Relaxed point defects in Cs2K2TeO5 (P42/mnm)

Each is one defect in a periodic cell, named by the atoms that it adds and removes. Nearby atoms may have rearranged, and its site needn't be the most stable one. Unless it was free, the lattice is the bulk crystal's, which may come from another functional.

One interstitial Au atom (AuCs16K16O40Te8, net moment 1 μB), relaxed in r2SCAN with the lattice free:
81
Lattice="-9.0962 -9.1944 0 -9.2427 9.3403 0 27.5084 -0.2188 -9.6913" pbc="T T T"
Cs 19.761 -7.82 -9.661
Te 12.06 -3.02 -9.663
Cs 17.028 -1.792 -9.665
O 10.891 -1.547 -9.674
O 16.637 1.321 -9.688
Te 15.461 2.788 -9.66
O 16.286 4.489 -9.685
O 13.869 -2.464 -9.621
O 13.658 2.195 -9.619
Cs 4.722 -0.074 -8.058
O 15.396 -6.382 -7.806
O 12.11 6.169 -7.8
O 12.125 -3.137 -7.741
O 15.389 2.9 -7.737
K 12.625 -5.917 -7.594
K 14.969 -3.636 -7.565
K 12.559 3.406 -7.568
K 14.909 5.701 -7.55
Cs 9.196 -4.717 -7.213
Cs 13.73 -0.12 -7.193
Cs 9.132 4.533 -7.211
K 17.118 0.984 -6.959
K 10.334 8.021 -6.972
K 10.332 -1.265 -6.926
K 7.889 1.069 -6.892
O 10.763 -7.691 -6.755
O 16.783 -1.783 -6.773
O 7.626 -1.653 -6.848
O 10.74 1.543 -6.774
O 3.076 -6.2 -4.849
Cs 6.162 -6.143 -4.849
Cs 3.149 -3.205 -4.849
O 6.26 -3.147 -4.849
O 9.216 -2.852 -4.849
O 0.074 -2.486 -4.849
Te -1.682 -1.761 -4.849
Te 7.586 -1.811 -4.849
O 11.633 -0.073 -4.849
O -2.485 -0.04 -4.849
O 2.302 -0.001 -4.849
Au 4.347 0.022 -4.849
O 6.317 0.044 -4.849
Te 10.856 1.661 -4.849
Te 1.603 1.835 -4.849
O 9.105 2.395 -4.849
O -0.159 2.476 -4.849
Cs 6.001 3.111 -4.849
O 2.872 3.197 -4.849
Cs 3.018 6.143 -4.849
O 6.109 6.094 -4.849
O -1.557 -1.637 -2.925
O 1.52 1.65 -2.943
O -7.599 1.689 -2.924
K -1.208 -8.126 -2.806
K -8.007 -1.119 -2.773
O -1.617 7.688 -2.85
K 1.237 -1.174 -2.726
K -1.221 1.13 -2.74
Cs 0.035 -4.661 -2.488
Cs -4.61 0.026 -2.505
Cs -0.047 4.624 -2.485
K -5.714 -5.771 -2.104
K -3.37 -3.49 -2.133
K -5.78 3.552 -2.13
K -3.43 5.847 -2.149
O -6.215 -2.991 -1.958
O -2.951 3.046 -1.961
O -2.943 -6.236 -1.892
O -6.228 6.315 -1.899
Cs -13.618 0.072 -1.64
O -4.47 -2.317 -0.077
O -4.681 2.341 -0.079
O -11.149 -4.559 -0.013
O -7.095 -4.581 0
Te -6.279 -2.874 -0.036
O -7.449 -1.401 -0.024
O -1.702 1.467 -0.01
Cs -7.821 1.666 -0.037
Te -2.878 2.934 -0.038
O -7.169 4.686 -0.006
Cs -10.554 7.695 -0.033
